Relaxed point defects in BaThSi2ZnCu (P21/m)

Each is one defect in a periodic cell, named by the atoms that it adds and removes. Nearby atoms may have rearranged, and its site needn't be the most stable one. Unless it was free, the lattice is the bulk crystal's, which may come from another functional.

One Ba vacancy (Ba7Cu8Si16Th8Zn8, net moment 0.8 μB), relaxed in r2SCAN:
47
Lattice="7.3425 -8.416 0.0118 -7.3438 0 9.0021 14.6876 -16.8321 -18.0042" pbc="T T T"
Cu 17.817 -22.089 -15.469
Zn 15.323 -17.859 -15.443
Th 16.552 -19.975 -13.545
Th 12.804 -17.893 -13.456
Si 15.346 -22.071 -11.631
Cu 11.541 -15.78 -11.588
Si 10.399 -13.668 -11.616
Si 15.345 -17.886 -11.517
Zn 14.053 -19.974 -11.447
Ba 12.903 -22.147 -8.975
Ba 12.665 -17.809 -8.972
Ba 9.213 -11.68 -9.025
Si 11.622 -19.996 -6.493
Si 6.689 -11.575 -6.507
Zn 7.97 -9.475 -6.536
Cu 10.486 -17.881 -6.371
Zn 7.979 -13.701 -6.441
Cu 10.486 -13.679 -6.371
Si 6.672 -15.78 -6.341
Si 11.631 -15.78 -6.343
Th 9.212 -15.78 -4.528
Th 5.46 -13.667 -4.454
Th 9.208 -11.586 -4.543
Th 5.503 -9.488 -4.446
Si 8.002 -9.489 -2.629
Zn 6.714 -15.78 -2.461
Si 8.002 -13.674 -2.514
Cu 4.214 -11.576 -2.54
Si 3.075 -9.479 -2.499
Cu 4.224 -7.364 -2.543
Si 3.075 -5.249 -2.499
Zn 6.709 -11.586 -2.445
Ba 5.321 -13.752 0.03
Ba 5.559 -9.414 0.028
Ba 1.878 -7.364 -0.01
Ba 1.869 -3.048 -0.023
Si 4.278 -11.565 2.509
Cu 3.13 -9.471 2.535
Si -0.658 -7.364 2.541
Si 4.276 -7.364 2.526
Zn 0.626 -5.253 2.466
Si -0.655 -3.153 2.495
Th 1.867 -7.364 4.464
Th -1.841 -5.24 4.556
Si -4.289 -1.06 6.388
Zn -0.595 -7.364 6.474
Cu -3.13 -3.152 6.462

One Th vacancy (Ba8Cu8Si16Th7Zn8), relaxed in r2SCAN:
47
Lattice="7.3425 -8.416 0.0118 -7.3438 0 9.0021 14.6876 -16.8321 -18.0042" pbc="T T T"
Zn 15.369 -17.785 -15.457
Cu 17.806 -22.081 -15.431
Th 16.564 -19.975 -13.516
Th 12.798 -17.9 -13.457
Si 15.34 -22.099 -11.558
Cu 11.582 -15.78 -11.629
Zn 14.061 -19.995 -11.462
Si 10.407 -17.874 -11.546
Si 15.356 -17.932 -11.498
Si 10.407 -13.686 -11.546
Ba 12.808 -22.101 -8.969
Ba 12.821 -17.887 -8.987
Ba 9.231 -15.78 -8.972
Ba 9.218 -11.605 -8.969
Cu 10.498 -17.879 -6.485
Si 11.606 -15.78 -6.463
Zn 8.025 -13.775 -6.455
Cu 10.498 -13.681 -6.485
Zn 7.962 -9.477 -6.483
Si 11.625 -19.993 -6.447
Si 6.645 -15.78 -6.437
Si 6.691 -11.579 -6.413
Th 5.455 -13.66 -4.455
Th 9.221 -11.585 -4.514
Th 5.443 -9.452 -4.453
Zn 6.857 -15.78 -2.648
Si 7.997 -9.461 -2.556
Cu 4.155 -7.364 -2.586
Si 8.012 -13.628 -2.496
Cu 4.213 -11.583 -2.521
Zn 6.717 -11.565 -2.46
Si 3.071 -9.506 -2.475
Si 3.071 -5.222 -2.475
Ba 1.884 -7.364 -0.06
Ba 5.477 -13.674 0.015
Ba 5.464 -9.459 0.033
Ba 1.874 -3.123 0.033
Si -0.651 -7.364 2.493
Si 4.242 -7.364 2.512
Zn 0.618 -5.251 2.519
Si 4.281 -11.567 2.555
Cu 3.118 -9.479 2.573
Si -0.652 -3.15 2.589
Th 1.857 -7.364 4.437
Th -1.901 -5.276 4.549
Zn -0.63 -7.364 6.459
Cu -3.131 -3.145 6.481

One Cu vacancy (Ba8Cu7Si16Th8Zn8, net moment 3 μB), relaxed in r2SCAN:
47
Lattice="7.3425 -8.416 0.0118 -7.3438 0 9.0021 14.6876 -16.8321 -18.0042" pbc="T T T"
Zn 15.321 -17.879 -15.506
Cu 17.824 -22.093 -15.439
Th 16.522 -20.018 -13.54
Th 12.83 -17.893 -13.464
Cu 11.56 -15.78 -11.56
Si 15.36 -22.094 -11.523
Zn 14.042 -19.998 -11.476
Si 10.426 -17.879 -11.539
Si 15.325 -17.91 -11.534
Si 10.426 -13.681 -11.539
Ba 12.801 -22.102 -8.991
Ba 12.807 -17.879 -8.967
Ba 9.216 -15.78 -9.011
Ba 9.217 -11.577 -9.015
Si 11.615 -19.983 -6.455
Zn 7.977 -13.681 -6.504
Si 6.679 -11.56 -6.452
Zn 7.971 -9.453 -6.537
Cu 10.472 -17.882 -6.408
Si 6.705 -15.78 -6.437
Si 11.618 -15.78 -6.421
Cu 10.472 -13.678 -6.408
Th 9.235 -15.78 -4.461
Th 5.486 -13.667 -4.462
Th 9.178 -11.542 -4.538
Th 5.473 -9.46 -4.429
Cu 4.213 -11.587 -2.559
Si 3.022 -9.542 -2.572
Si 3.022 -5.187 -2.572
Zn 6.711 -15.78 -2.471
Si 7.981 -13.65 -2.532
Zn 6.698 -11.562 -2.474
Si 8.016 -9.466 -2.521
Ba 1.955 -7.364 -0.088
Ba 5.463 -13.681 0.036
Ba 5.458 -9.458 0.011
Ba 1.873 -3.151 -0.013
Si 4.272 -11.577 2.547
Si 4.284 -7.364 2.532
Zn 0.627 -5.275 2.465
Si -0.665 -3.168 2.55
Cu 3.136 -9.467 2.565
Si -0.654 -7.364 2.551
Th 1.868 -7.364 4.463
Th -1.871 -5.268 4.573
Cu -3.131 -3.141 6.443
Zn -0.57 -7.364 6.491

One Zn vacancy (Ba8Cu8Si16Th8Zn7, net moment 2.2 μB), relaxed in r2SCAN:
47
Lattice="7.3425 -8.416 0.0118 -7.3438 0 9.0021 14.6876 -16.8321 -18.0042" pbc="T T T"
Zn 15.317 -17.882 -15.538
Cu 17.819 -22.092 -15.427
Th 16.557 -19.963 -13.535
Th 12.836 -17.885 -13.466
Si 15.353 -22.049 -11.578
Cu 11.552 -15.78 -11.575
Zn 14.077 -19.973 -11.491
Si 10.413 -17.908 -11.546
Si 15.341 -17.877 -11.523
Si 10.413 -13.652 -11.546
Ba 9.138 -15.78 -9.099
Ba 12.836 -22.101 -8.999
Ba 12.805 -17.872 -8.973
Ba 9.235 -11.575 -9.019
Si 6.682 -15.78 -6.479
Si 11.61 -15.78 -6.463
Zn 7.973 -13.678 -6.536
Si 6.689 -11.564 -6.46
Zn 7.978 -9.465 -6.513
Si 11.628 -19.979 -6.447
Cu 10.479 -17.875 -6.433
Cu 10.479 -13.685 -6.433
Th 9.19 -15.78 -4.549
Th 5.492 -13.675 -4.464
Th 9.213 -11.597 -4.533
Th 5.509 -9.461 -4.431
Cu 4.238 -11.571 -2.567
Si 8.009 -9.511 -2.576
Cu 4.053 -7.364 -2.638
Zn 6.715 -15.78 -2.471
Si 7.997 -13.683 -2.521
Zn 6.734 -11.587 -2.489
Si 3.064 -9.497 -2.515
Si 3.064 -5.231 -2.515
Ba 5.461 -13.688 0.029
Ba 5.492 -9.459 0.003
Ba 1.882 -7.364 0
Ba 1.891 -3.153 -0.016
Zn 0.635 -5.263 2.489
Si -0.654 -3.164 2.543
Si 4.284 -11.581 2.555
Cu 3.131 -9.468 2.577
Si -0.662 -7.364 2.565
Si 4.259 -7.364 2.561
Th 1.813 -7.364 4.538
Th -1.835 -5.267 4.571
Cu -3.106 -3.157 6.435

One Si vacancy (Ba8Cu8Si15Th8Zn8, net moment 2.8 μB), relaxed in r2SCAN:
47
Lattice="7.3425 -8.416 0.0118 -7.3438 0 9.0021 14.6876 -16.8321 -18.0042" pbc="T T T"
Zn 15.297 -17.905 -15.509
Cu 17.845 -22.098 -15.42
Th 16.536 -19.978 -13.496
Th 12.818 -17.883 -13.461
Cu 11.549 -15.78 -11.56
Si 15.349 -22.092 -11.528
Zn 14.05 -19.998 -11.483
Si 10.416 -17.894 -11.514
Si 15.329 -17.881 -11.503
Si 10.416 -13.666 -11.514
Ba 12.81 -22.089 -8.991
Ba 9.22 -15.78 -9.012
Ba 9.219 -11.555 -9.016
Ba 12.822 -17.853 -8.917
Si 11.595 -19.981 -6.463
Si 6.684 -15.78 -6.48
Zn 7.953 -13.655 -6.507
Si 6.668 -11.56 -6.455
Zn 8.025 -9.476 -6.51
Cu 10.442 -17.886 -6.426
Si 11.561 -15.78 -6.386
Cu 10.442 -13.674 -6.426
Th 9.152 -15.78 -4.529
Th 5.474 -13.677 -4.459
Th 9.192 -11.582 -4.494
Th 5.477 -9.454 -4.494
Cu 4.217 -11.564 -2.57
Si 3.062 -9.464 -2.554
Cu 4.218 -7.364 -2.585
Si 3.062 -5.264 -2.554
Zn 6.7 -15.78 -2.465
Si 7.985 -13.679 -2.501
Zn 6.707 -11.562 -2.481
Si 8.005 -9.468 -2.526
Ba 5.467 -9.471 0.012
Ba 1.919 -7.364 -0.021
Ba 1.875 -3.173 -0.014
Ba 5.478 -13.707 0.085
Si 4.251 -11.579 2.539
Si 4.294 -7.364 2.512
Zn 0.681 -5.252 2.492
Si -0.675 -3.168 2.547
Cu 3.158 -9.462 2.584
Th 1.914 -7.364 4.477
Th -1.867 -5.274 4.508
Cu -3.127 -3.164 6.432
Zn -0.614 -7.364 6.469
